Relaxed structures: amorphous SiO2/HfO2 with an oxide layer of 50% Tc and 50% Ti

Each slab has the added oxide between SiO2 below and HfO2 above. Learned potentials melted, quenched and relaxed it. DFT then relaxed only its middle, for up to 12 steps.

A slab (Hf24O118Si24Tc4Ti4), relaxed in r2SCAN:
174
Lattice="10.5 0 0 0 10.5 0 0 0 31" pbc="T T F"
O 6.931 1.698 5.459
O 6.355 4.455 5.689
O 7.755 9.486 5.683
O 8.863 3.273 5.808
O 6.727 7.056 5.958
O 9.401 7.14 6.046
Si 7.271 3.165 6.103
Si 6.895 0.259 6.261
O 0.881 2.665 6.296
Si 8.002 7.991 6.345
O 5.298 10.439 6.263
O 4.234 6.1 6.373
Si 5.842 5.8 6.504
O 1.516 6.285 6.512
O 3.029 1.208 6.881
Si 10.006 3.238 6.945
O 3.01 3.944 6.904
Si 2.876 5.554 7.097
Si 10.464 6.344 7.052
Si 2.219 2.569 7.215
O 10.113 4.796 7.391
Si 4.367 0.51 7.467
O 7.133 3.147 7.716
O 7.339 0.576 7.82
O 8.03 8.326 7.93
O 6.109 5.636 8.091
O 9.803 2.257 8.264
O 5.075 1.674 8.369
O 4.183 9.731 8.429
O 10.271 7.116 8.476
Si 6.678 1.872 8.586
O 2.779 5.827 8.697
O 1.797 2.549 8.795
Si 8.895 7.682 9.135
Si 0.336 2.408 9.502
Si 6.842 5.496 9.514
O 8.228 6.265 9.482
O 6.937 3.908 9.935
Si 4.21 9.276 9.972
O 6.797 1.459 10.205
Si 3.049 6.319 10.187
O 3.897 7.703 10.152
O 10.271 3.635 10.413
O 0.383 1.121 10.465
O 9.144 8.568 10.474
O 5.673 9.601 10.631
O 3.08 10.232 10.645
O 3.799 5.106 10.934
O 3.325 2.494 10.992
O 1.652 6.518 10.95
O 6.366 5.856 11.07
Si 6.128 0.509 11.354
Si 6.732 4.304 11.533
Si 3.251 0.995 11.64
Si 3.889 3.772 11.818
Si 9.754 3.784 11.955
Si 0.394 1.042 12.091
Si 9.517 8.742 12.062
O 4.77 0.884 12.213
O 5.468 3.611 12.238
O 8.154 3.994 12.236
Si 0.958 6.389 12.394
O 10.019 10.239 12.447
O 10.464 5.12 12.488
O 7.208 0.431 12.56
O 1.937 0.94 12.6
O 0.158 7.751 12.576
O 10.206 2.396 12.693
O 8.252 8.476 13.048
O 2.954 3.814 13.125
O 3.369 8.751 13.285
O 5.117 6.665 13.441
O 2.045 6.202 13.59
Ti 7.52 9.842 13.97
Tc 4.522 8.007 14.243
Si 2.334 4.752 14.282
O 5.862 9.168 14.538
O 1.001 4.188 14.962
O 8.357 10.466 15.428
O 6.196 4.19 15.48
O 3.451 4.832 15.459
O 8.967 3.898 15.737
O 5.359 1.46 15.778
O 3.915 7.49 15.764
O 7.698 6.42 15.866
O 2.291 10.045 16.054
Tc 7.545 4.794 16.263
O 2.346 2.393 16.487
Hf 0.313 3.234 16.557
O 1.562 7.549 16.833
O 0.055 1.213 16.883
Ti 3.195 3.944 17.008
Ti 2.006 0.604 17.24
Hf 8.747 0.418 17.352
Tc 5.619 1.184 17.4
O 7.382 2.071 17.489
O 6.501 10.203 17.507
Tc 2.965 7.41 17.749
O 4.66 3.263 17.887
O 1.543 4.257 17.93
O 3.741 5.866 17.862
O 4.035 0.752 17.969
O 7.386 4.667 18.004
O 4 8.707 17.959
O 9.725 3.445 18.278
O 9.085 9.223 18.342
O 1.54 10.276 18.974
O 9.041 1.302 19.369
Hf 7.838 3.06 19.398
O 6.478 7.111 19.36
O 2.109 7.459 19.432
O 5.964 1.764 19.519
O 9.552 7.06 19.531
O 2.493 2.437 19.692
Ti 7.867 8.285 19.669
Hf 0.627 3.422 19.753
Hf 0.349 8.755 19.804
Hf 4.479 3.262 19.945
O 6.801 9.602 20.336
O 6.316 4.224 20.406
O 3.912 5.088 20.49
O 9.157 4.111 20.589
O 1.049 5.012 20.798
Hf 2.4 0.722 20.901
O 9.162 9.232 20.853
O 4.027 10.166 20.913
Hf 5.887 6.144 20.956
Hf 9.621 5.963 21.145
Hf 5.791 0.53 21.157
Hf 9.459 0.67 21.212
Hf 2.538 6.397 21.151
O 0.847 10.042 21.338
O 0.561 2.086 21.432
O 7.755 6.965 21.537
O 7.703 1.772 21.58
O 4.271 2.133 21.611
O 4.286 7.303 21.633
O 0.701 7.375 21.599
O 9.468 0.837 23.248
O 2.465 6.091 23.249
O 5.971 6.093 23.246
O 9.474 6.086 23.247
O 2.47 0.842 23.251
O 5.973 0.843 23.251
O 2.471 3.368 23.44
O 5.97 3.369 23.437
O 9.47 3.362 23.443
O 2.471 8.617 23.441
O 5.97 8.619 23.438
O 9.472 8.614 23.44
Hf 0.721 2.249 23.732
Hf 7.719 2.249 23.733
Hf 4.22 2.252 23.732
Hf 0.72 7.497 23.733
Hf 4.219 7.503 23.73
Hf 7.719 7.501 23.728
Hf 2.47 4.835 24.831
Hf 5.97 4.836 24.828
Hf 9.47 4.834 24.831
Hf 2.471 10.085 24.833
Hf 5.971 10.086 24.831
Hf 9.47 10.083 24.831
O 0.718 0.874 25.203
O 4.221 0.877 25.203
O 7.721 0.876 25.207
O 0.718 6.125 25.208
O 4.219 6.127 25.199
O 7.72 6.128 25.199
O 0.722 3.684 25.258
O 4.221 3.686 25.257
O 7.717 3.687 25.258
O 0.721 8.934 25.259
O 4.221 8.935 25.259
O 7.719 8.935 25.255

A slab (Hf24O118Si24Tc4Ti4), relaxed in r2SCAN:
174
Lattice="10.5 0 0 0 10.5 0 0 0 31" pbc="T T F"
O 0.493 5.216 5.269
O 2.573 7.153 5.457
O 10.473 7.84 5.712
O 10.097 2.412 5.873
Si 1.056 6.641 5.895
O 5.292 7.533 5.977
O 3.752 9.564 6.009
O 7.954 8.522 6.122
Si 0.107 3.94 6.261
O 7.368 5.939 6.337
Si 3.743 7.962 6.309
O 5.491 1.182 6.476
Si 6.806 7.455 6.593
O 10.063 10.273 6.599
O 2.925 1.389 6.748
Si 9.496 8.738 6.665
Si 4.159 0.345 6.901
O 8.011 1.134 7.009
Si 9.605 1.288 6.981
O 1.523 3.655 6.965
O 6.892 3.44 7.13
O 9.396 4.462 7.199
Si 6.64 1.864 7.407
Si 7.82 4.749 7.362
O 1.114 6.364 7.487
Si 2.595 2.684 7.639
O 3.295 7.754 7.874
O 3.906 3.559 7.958
O 6.683 7.696 8.204
O 9.544 8.254 8.226
O 5.128 5.672 8.426
O 4.412 10.347 8.438
O 10.08 1.79 8.475
Si 2.109 6.927 8.619
O 7.615 5.301 8.881
O 6.284 1.548 8.972
O 2.072 2.208 9.075
Si 4.027 4.717 9.079
Si 6.416 6.373 9.089
O 2.713 5.626 9.359
O 1.217 7.818 9.641
Si 5.275 0.465 9.67
Si 0.594 2.178 9.685
Si 10.093 8.03 9.73
O 0.367 3.6 10.467
O 4.452 4.118 10.508
O 9.423 6.744 10.491
O 6.1 6.727 10.591
O 6.056 9.841 10.563
O 4.255 1.187 10.694
O 9.698 9.29 10.675
O 0.649 1.036 10.808
Si 0.819 4.031 11.993
Si 4.017 4.256 12.068
O 2.39 4.516 12.126
Si 9.258 6.433 12.092
Si 6.172 6.547 12.182
Si 6.259 9.616 12.178
Si 4.084 1.235 12.305
Si 9.393 9.391 12.277
Si 0.968 1.091 12.392
O 10.299 5.224 12.469
O 7.707 6.05 12.498
O 7.844 9.874 12.518
O 5.008 5.468 12.644
O 2.551 0.788 12.688
O 5.917 8.088 12.691
O 4.328 2.797 12.752
O 9.592 7.859 12.845
O 5.226 0.193 12.888
O 0.664 2.639 12.871
O 10.444 10.447 12.977
O 3.297 4.47 14.974
O 2.123 7.719 15.435
O 3.672 1.855 15.607
O 9.542 2.81 15.995
Tc 3.513 3.393 16.251
O 4.063 6.458 16.798
Tc 2.761 7.628 16.965
O 5.035 3.865 17.212
O 6.512 7.292 17.204
O 2.156 3.452 17.259
O 3.812 8.944 17.543
Tc 9.592 2.364 17.599
O 1.246 9.039 17.569
O 0.289 1.168 17.822
O 8.041 1.64 18.049
O 5.046 1.03 18.095
O 1.873 6.674 18.149
Hf 5.614 5.758 18.189
O 9.063 6.775 18.208
Ti 7.686 7.94 18.364
O 9.841 3.778 18.569
O 7.15 4.386 18.614
O 9.016 9.442 18.601
Hf 6.031 2.584 18.746
Ti 0.457 9.7 18.912
Hf 4.527 9.988 19.174
O 6.525 9.386 19.276
O 2.484 0.258 19.453
O 4.17 5.857 19.537
Hf 8.814 5.452 19.618
O 6.886 6.7 19.641
Ti 8.015 0.049 19.849
O 4.668 3.232 19.972
Hf 2.398 6.602 20.189
O 0.809 8.392 20.16
O 9.745 0.644 20.326
O 6.808 1.468 20.286
O 1.436 2.593 20.32
O 0.448 5.712 20.293
O 3.938 8.299 20.549
O 4.406 0.602 20.966
Tc 2.525 1.384 20.951
O 8.779 7.117 21.099
O 9.101 4.173 21.295
O 6.477 4.835 21.354
O 2.576 4.935 21.456
Hf 4.471 4.197 21.637
O 7.787 10.065 21.643
Hf 0.633 4.256 21.799
Hf 6.838 6.837 21.809
O 1.576 0.427 21.957
Hf 0.021 7.654 21.96
O 3.221 2.516 22.123
O 2.167 7.494 22.13
Hf 6.155 0.801 22.171
Hf 9.614 0.78 22.344
Ti 3.904 8.039 22.399
O 4.858 6.424 22.491
O 7.944 1.908 22.619
Hf 7.686 3.937 22.745
O 0.107 2.508 22.819
O 5.644 2.757 22.779
O 5.301 9.364 22.792
O 10.295 9.415 22.843
O 0.176 5.856 22.898
O 7.63 5.937 23.241
O 3.918 0.72 24.496
O 9.169 0.717 24.491
O 3.919 4.223 24.498
O 9.17 4.218 24.488
O 3.918 7.72 24.498
O 9.167 7.717 24.488
O 1.198 0.716 24.695
O 6.448 0.716 24.682
O 1.2 4.215 24.692
O 6.449 4.216 24.683
O 1.199 7.718 24.693
O 6.445 7.714 24.69
Hf 0.086 2.466 24.977
Hf 5.334 2.466 24.973
Hf 0.086 5.966 24.973
Hf 5.331 5.964 24.981
Hf 0.085 9.465 24.977
Hf 5.333 9.466 24.976
Hf 2.673 0.716 26.083
Hf 7.919 0.714 26.074
Hf 2.671 4.216 26.084
Hf 7.922 4.213 26.073
Hf 2.671 7.716 26.085
Hf 7.922 7.712 26.075
O 3.969 2.469 26.45
O 9.217 2.469 26.448
O 9.217 5.963 26.445
O 9.218 9.462 26.448
O 1.526 2.466 26.509
O 6.775 2.464 26.497
O 1.525 5.967 26.504
O 3.968 5.967 26.46
O 6.776 5.962 26.503
O 1.527 9.467 26.508
O 3.97 9.469 26.454
O 6.777 9.467 26.497

A slab (Hf24O118Si24Tc4Ti4), relaxed in r2SCAN:
174
Lattice="10.5 0 0 0 10.5 0 0 0 31" pbc="T T F"
O 1.396 0.926 5.396
O 4.021 1.155 5.438
O 2.792 8.955 5.443
O 6.609 2.054 5.592
O 0.823 3.657 5.702
O 9.337 1.757 5.843
Si 2.76 0.124 5.856
O 4.261 6.503 5.893
O 4.731 3.863 5.966
Si 0.438 2.083 6.086
Si 5.057 2.26 6.124
O 1.676 6.366 6.291
Si 2.963 7.455 6.274
O 9.622 5.495 6.503
Si 7.914 2.068 6.597
Si 0.707 5.04 6.64
Si 5.08 5.308 6.691
O 6.716 5.609 6.704
O 8.079 3.522 7.301
Si 8.201 5.135 7.273
O 2.84 0.066 7.476
O 0.707 1.94 7.668
O 5.08 1.998 7.737
O 7.493 1.018 7.787
O 3.342 8.028 7.751
O 5.368 9.921 8.05
O 1.086 4.467 8.152
O 4.499 5.243 8.221
Si 3.788 9.513 8.244
Si 6.01 0.874 8.466
O 8.447 5.785 8.73
Si 0.792 3.009 8.871
O 10.028 8.236 9.483
Si 9.228 6.839 9.745
O 3.229 9.971 9.733
O 1.774 2.054 9.804
O 9.904 3.301 9.756
O 5.903 3.669 9.83
Si 4.762 4.859 9.793
O 5.99 1.063 10.053
O 8.821 0.037 10.151
Si 2.174 0.557 10.395
O 7.838 7.415 10.359
O 3.404 4.491 10.523
Si 9.885 9.454 10.624
O 5.527 6.07 10.656
Si 6.275 2.453 10.825
O 10.296 6.08 10.767
O 0.846 10.186 10.795
Si 8.936 3.646 11.035
O 7.918 4.957 11.176
Si 7.015 6.311 11.198
O 7.835 2.485 11.279
O 2.984 1.012 11.726
O 5.275 2.504 12.1
O 9.381 8.774 12.082
O 9.979 3.966 12.264
Si 10.492 5.514 12.295
Si 3.81 2.043 12.593
O 7.147 7.062 12.667
O 2.925 3.314 13.048
O 1.484 5.522 12.974
Si 8.631 7.723 13.084
O 9.625 6.454 13.283
Si 2.624 4.701 13.725
O 4.026 5.659 13.772
O 4.074 1.248 13.968
O 0.815 9.11 14.204
O 6.509 0.203 14.628
O 6.783 5.273 14.629
O 8.371 8.347 14.571
Tc 5.386 6.141 14.867
O 5.678 7.789 14.922
Si 5.108 0.855 15.081
O 2.372 4.447 15.339
O 9.23 0.259 15.398
O 9.103 3.307 15.65
Ti 7.639 9.678 15.601
Tc 0.26 9.843 15.596
O 4.327 10.213 15.925
O 5.451 2.159 16.021
O 1.475 0.464 16.126
O 4.86 5.719 16.472
Si 2.194 3.77 16.787
O 2.808 7.771 16.835
O 0.028 8.696 16.807
O 0.841 2.929 16.953
Tc 9.181 2.747 17.218
O 3.169 2.488 17.261
Ti 3.633 9.301 17.254
O 7.22 9.512 17.307
O 7.654 2.111 17.502
Tc 4.997 2.376 17.834
O 9.984 1.155 17.86
O 2.503 4.865 17.97
Ti 1.296 1.322 18.144
Hf 3.737 6.55 18.09
O 4.999 8.294 18.054
O 5.78 3.903 18.155
O 5.374 0.77 18.314
O 9.366 4.083 18.329
O 2.478 10.293 18.336
Hf 6.312 9.39 19.31
O 1.388 2.55 19.517
O 3.149 7.605 19.654
O 7.948 8.221 19.717
O 4.261 2.758 19.79
O 4.278 5.415 19.896
O 0.646 0.243 19.977
O 7.762 0.236 19.963
O 7.672 5.505 20.038
O 0.59 8.222 20.002
O 7.717 3.086 20.107
Hf 2.493 4.171 20.23
O 0.6 5.137 20.174
O 4.295 10.195 20.242
Hf 2.339 9.425 20.334
Hf 6.011 4.191 20.356
Ti 9.25 4.364 20.371
Hf 9.454 9.447 20.38
O 5.792 7.989 20.935
O 9.696 2.897 21.441
Hf 7.603 6.982 21.398
Hf 4.313 1.384 21.46
Hf 7.677 1.578 21.482
Hf 0.81 1.678 21.47
Hf 0.668 6.822 21.466
Hf 4.104 6.929 21.453
O 2.506 2.841 21.726
O 5.883 2.785 21.75
O 2.485 5.53 21.843
O 9.372 8.062 21.824
O 2.421 0.303 21.913
O 9.46 0.337 21.939
O 5.901 5.594 21.929
O 9.353 5.555 21.9
O 2.416 8.087 21.916
O 6.038 0.338 21.991
O 0.692 1.456 23.59
O 4.202 1.456 23.592
O 7.691 1.456 23.593
O 0.696 6.707 23.59
O 4.2 6.705 23.591
O 7.694 6.707 23.591
O 0.696 4.176 23.779
O 4.198 4.175 23.781
O 7.7 4.176 23.783
O 0.692 9.427 23.793
O 4.195 9.427 23.79
O 7.69 9.425 23.792
Hf 2.443 0.038 24.074
Hf 5.943 0.043 24.079
Hf 9.44 0.039 24.076
Hf 2.447 5.29 24.068
Hf 5.948 5.293 24.068
Hf 9.447 5.291 24.069
Hf 0.694 2.703 25.173
Hf 4.196 2.704 25.175
Hf 7.696 2.705 25.177
Hf 0.692 7.95 25.179
Hf 4.194 7.951 25.179
Hf 7.69 7.95 25.18
O 2.444 1.404 25.546
O 9.441 1.405 25.549
O 2.443 6.651 25.546
O 5.945 6.653 25.55
O 9.444 6.653 25.548
O 5.944 1.408 25.556
O 2.445 3.846 25.593
O 9.448 3.849 25.599
O 5.946 3.851 25.594
O 2.443 9.094 25.602
O 5.941 9.098 25.608
O 9.44 9.095 25.604

A slab (Hf24O118Si24Tc4Ti4), relaxed in r2SCAN:
174
Lattice="10.5 0 0 0 10.5 0 0 0 31" pbc="T T F"
O 1.267 0.123 5.371
O 2.345 2.781 5.543
O 0.49 7.967 5.476
O 6.557 0.323 5.566
O 9.202 10.196 5.612
O 3.813 0.568 5.683
O 9.549 5.747 5.864
Si 0.176 9.542 5.943
Si 2.338 1.19 6.001
O 1.743 5.409 6.029
O 5.148 8.707 5.972
O 7.135 4.186 6.189
Si 5.132 10.328 6.229
O 4.388 4.452 6.256
Si 0.481 6.482 6.262
O 7.004 6.656 6.285
Si 2.765 4.144 6.398
Si 7.849 10.387 6.497
Si 8.097 5.47 6.565
Si 6.256 7.944 6.903
Si 5.749 4.013 7.08
O 7.51 8.94 7.167
O 1.971 1.234 7.584
O 5.652 2.505 7.634
O 0.181 9.492 7.558
O 7.8 0.941 7.758
O 0.517 6.892 7.836
O 5.297 0.058 7.854
O 2.685 3.723 7.969
O 8.501 5.274 8.14
O 5.387 7.601 8.234
Si 6.307 1.23 8.405
O 5.978 4.854 8.47
Si 0.326 8.301 8.626
Si 2.272 2.344 8.714
Si 7.345 5.196 9.282
O 3.555 1.862 9.601
O 9.523 8.343 9.581
O 1.643 8.492 9.568
O 1.01 2.402 9.751
Si 5.617 7.411 9.828
O 6.435 1.401 9.975
O 7.002 6.58 10.034
O 7.776 4.176 10.438
O 4.322 6.624 10.42
O 5.916 8.759 10.706
O 2.287 0.079 11.028
Si 3.279 1.337 11.113
Si 1.826 9.061 11.083
Si 9.639 8.033 11.169
O 10.027 6.468 11.273
Si 0.958 2.573 11.39
Si 6.108 1.37 11.555
O 0.239 3.993 11.615
O 2.081 5.809 11.781
Si 3.433 6.699 11.78
O 0.374 8.893 11.797
O 4.609 0.881 11.85
O 2.522 2.556 11.868
Si 7.612 3.647 11.943
O 2.941 8.243 11.918
O 8.3 8.426 11.935
Si 6.827 9.079 12.028
O 8.526 2.334 12.113
O 6.167 2.91 12.111
Si 0.53 5.5 12.083
O 7.017 0.184 12.19
O 0.31 1.419 12.33
O 4.366 6.254 13.021
O 8.044 4.71 13.091
O 6.161 8.492 13.368
Ti 9.387 1.62 13.491
O 0.051 5.58 13.643
Si 9.288 4.707 14.19
Ti 5.193 7.278 14.281
O 10.178 10.168 14.276
O 9.776 3.155 14.371
O 4.744 2.488 14.623
O 8.161 1.023 14.852
O 2.035 0.72 14.995
O 3.897 8.161 15.158
O 6.164 6.451 15.529
Tc 0.852 10.152 15.503
O 8.752 5.286 15.586
O 3.624 4.627 15.731
O 1.405 8.542 15.722
Tc 4.513 3.259 16.078
Hf 7.76 1.001 16.695
O 6.098 3.858 16.718
Hf 7.278 5.484 16.849
Ti 3.318 8.489 16.82
O 5.841 1.167 16.867
O 10.442 0.192 16.98
O 3.504 2.267 17.126
O 0.2 4.723 17.463
O 7.838 9.697 17.546
O 2.593 10.135 17.454
O 8.658 2.634 17.578
O 4.925 9.136 17.561
O 2.834 7.188 17.911
Hf 4.431 0.653 18.205
O 6.828 6.952 18.216
O 0.64 2.337 18.322
Tc 9.938 3.601 18.41
Ti 6.584 8.829 18.461
O 8.431 5.06 18.581
O 4.078 4.403 18.69
Hf 1.024 0.166 18.826
O 5.246 2.203 19.428
O 2.675 0.973 19.611
O 5.782 10.275 19.591
O 1.628 5.293 19.822
Hf 2.47 7.093 19.848
O 1.072 8.697 19.768
O 10.208 0.818 20.113
O 9.87 3.753 20.23
Tc 4.737 3.997 20.186
Hf 7.703 6.324 20.164
O 7.25 8.308 20.161
O 6.36 4.641 20.261
O 4.2 7.749 20.442
O 9.553 6.599 21.007
Hf 5.849 1.159 21.21
O 3.844 5.052 21.18
Hf 0.64 4.893 21.402
O 7.648 2.088 21.504
Hf 2.725 1.189 21.6
O 4.323 2.626 21.564
Hf 0.066 8.417 21.594
Hf 5.668 8.464 21.561
O 4.223 10.439 21.723
Hf 9.401 1.179 21.854
O 1.484 6.792 21.944
O 1.454 3.023 21.995
O 6.709 6.715 21.965
O 9.242 9.79 22.024
O 1.468 10.137 22.066
O 6.741 10.076 22.122
O 0.246 1.324 23.669
O 5.492 1.33 23.675
O 0.237 4.828 23.673
O 5.489 4.824 23.66
O 0.239 8.319 23.675
O 5.492 8.32 23.668
O 2.77 1.323 23.868
O 8.018 1.327 23.863
O 2.763 4.824 23.861
O 8.016 4.827 23.872
O 2.767 8.322 23.863
O 8.018 8.328 23.876
Hf 1.653 3.073 24.152
Hf 6.902 3.077 24.153
Hf 1.649 6.574 24.157
Hf 6.904 6.576 24.153
Hf 1.654 10.073 24.154
Hf 6.905 10.077 24.159
Hf 4.24 4.823 25.245
Hf 4.238 1.324 25.257
Hf 9.489 1.326 25.252
Hf 9.487 4.825 25.26
Hf 4.238 8.321 25.25
Hf 9.49 8.325 25.262
O 0.282 3.077 25.625
O 5.532 3.08 25.625
O 0.281 6.576 25.635
O 5.531 6.57 25.621
O 0.283 10.075 25.625
O 5.531 10.073 25.626
O 3.091 3.075 25.678
O 8.341 3.074 25.682
O 3.091 6.573 25.677
O 8.34 6.576 25.687
O 3.092 10.072 25.681
O 8.343 10.082 25.687

A slab (Hf24O118Si24Tc4Ti4), relaxed in r2SCAN:
174
Lattice="10.5 0 0 0 10.5 0 0 0 31" pbc="T T F"
O 7.506 3.908 5.248
O 5.923 6.235 5.438
O 10.264 2.8 5.526
Si 8.931 3.667 6.034
Si 6.281 4.722 6.01
O 4.933 3.802 6.081
O 3.517 6.931 6.067
O 5.306 8.948 6.08
O 1.143 0.468 6.156
O 2.437 2.69 6.162
O 9.44 5.187 6.344
Si 5.055 7.336 6.304
O 4.754 1.205 6.374
Si 0.943 2.064 6.441
O 1.452 8.335 6.562
Si 3.985 2.627 6.711
O 1.377 5.684 6.887
Si 4.836 10.209 7.038
Si 2.263 7.018 7.07
Si 1.723 9.815 7.141
O 8.547 2.899 7.417
O 6.855 5.044 7.499
O 3.308 9.922 7.466
Si 10.419 5.594 7.566
O 5.298 7.05 7.891
O 0.447 2.175 8.011
O 3.798 2.827 8.315
O 10.167 6.987 8.342
O 5.816 10.239 8.344
Si 6.586 6.3 8.483
O 7.691 7.498 8.548
Si 9.658 3 8.596
O 1.031 9.946 8.562
O 10.247 4.505 8.748
O 2.628 7.058 8.651
O 8.571 9.492 9.216
Si 9.222 7.935 9.366
Si 6.952 9.708 9.515
O 3.583 0.686 9.719
Si 4.234 2.197 9.731
Si 2.105 10.423 9.828
O 8.722 2.54 9.86
O 5.811 2.54 9.98
O 6.346 5.903 10.045
Si 1.694 7.639 9.971
O 0.205 8.25 10.164
O 7.092 0.478 10.523
Si 7.291 2.054 10.534
O 2.519 8.987 10.496
O 6.345 8.548 10.561
O 1.327 1.118 10.709
O 8.624 7.219 10.758
O 3.361 2.919 10.923
Si 7.02 7.101 10.935
O 1.681 6.312 10.988
Si 1.918 2.441 11.451
O 0.947 3.745 11.492
Si 0.856 5.31 11.92
O 7.463 2.55 12.085
O 9.881 5.681 12.419
O 7.076 6.521 12.478
O 2.116 1.974 13.049
Si 8.577 6.415 13.112
O 0.268 10.425 13.053
O 1.75 5.367 13.386
O 8.251 0.441 13.491
Si 8.027 2.027 13.491
O 8.966 7.921 13.604
Tc 1.589 0.53 14.028
O 9.385 2.866 14.052
O 2.907 10.006 14.123
Ti 9.306 9.578 14.167
O 8.363 5.435 14.439
O 4.265 6.248 14.376
O 7.108 2.683 14.718
Tc 2.761 5.678 14.814
O 0.529 9.142 15.115
Ti 8.415 3.847 15.237
O 1.143 1.188 15.503
O 2.97 4.245 15.651
O 8.631 9.841 15.839
O 1.994 6.851 15.868
O 6.156 4.785 16.038
O 3.684 1.134 16.243
O 9.605 6.99 16.398
Ti 0.512 8.025 16.519
O 9.027 4.046 17.205
Si 8.99 10.29 17.332
O 9.327 1.395 17.351
O 6.039 1.157 17.505
Tc 6.094 5.081 17.688
Tc 4.388 1.119 17.755
O 10.415 9.508 17.752
O 7.252 6.369 17.934
O 4.421 5.338 18.086
Si 9.532 2.763 18.178
Hf 9.412 6.237 18.245
O 7.817 9.763 18.288
O 6.664 3.623 18.423
O 0.67 7.204 18.392
O 3.944 2.612 18.602
O 0.505 3.254 18.643
O 3.921 10.13 18.588
O 8.734 2.506 19.612
O 8.945 7.58 19.669
Hf 0.596 8.986 19.711
O 1.653 0.192 19.921
O 5.675 7.999 20
Hf 4.071 4.211 20.09
O 9.373 5.06 20.062
O 5.934 5.306 20.12
O 2.342 5.398 20.069
O 2.614 8.266 20.099
Hf 7.539 9.178 20.163
O 5.859 10.441 20.196
O 9.41 10.096 20.309
Ti 4.272 9.126 20.412
Hf 0.863 3.986 20.467
Hf 7.409 3.797 20.559
O 5.5 2.902 20.828
O 2.663 2.965 20.892
O 0.486 7.713 21.399
Hf 2.063 1.119 21.561
Hf 9.318 1.1 21.628
O 0.329 2.427 21.586
Hf 9.289 6.556 21.574
Hf 5.829 6.665 21.637
Hf 2.364 6.776 21.584
Hf 5.92 1.178 21.712
O 7.589 7.714 21.776
O 3.973 0.156 21.917
O 7.669 2.373 21.919
O 4.08 5.278 21.982
O 4.151 7.886 21.952
O 7.599 5.168 22.083
O 0.565 5.268 22.088
O 7.551 10.383 22.076
O 0.512 10.474 22.239
O 2.294 6.373 23.746
O 5.792 6.377 23.745
O 9.298 6.374 23.749
O 2.296 1.126 23.762
O 5.796 1.13 23.762
O 9.297 1.125 23.763
O 2.295 3.844 23.946
O 5.797 3.848 23.949
O 9.299 3.844 23.944
O 2.295 9.098 23.953
O 5.797 9.102 23.956
O 9.295 9.098 23.953
Hf 0.548 4.96 24.228
Hf 4.045 4.96 24.227
Hf 7.549 4.96 24.225
Hf 0.546 10.212 24.244
Hf 4.046 10.212 24.244
Hf 7.547 10.214 24.246
Hf 2.296 2.376 25.344
Hf 5.797 2.378 25.343
Hf 9.298 2.378 25.343
Hf 2.295 7.619 25.335
Hf 5.795 7.62 25.335
Hf 9.295 7.622 25.336
O 0.549 1.079 25.72
O 4.047 1.078 25.719
O 7.547 1.08 25.721
O 0.549 6.324 25.704
O 4.044 6.323 25.703
O 7.544 6.325 25.699
O 0.546 3.522 25.762
O 4.045 3.521 25.76
O 7.549 3.523 25.759
O 0.544 8.766 25.766
O 4.044 8.764 25.764
O 7.546 8.766 25.768
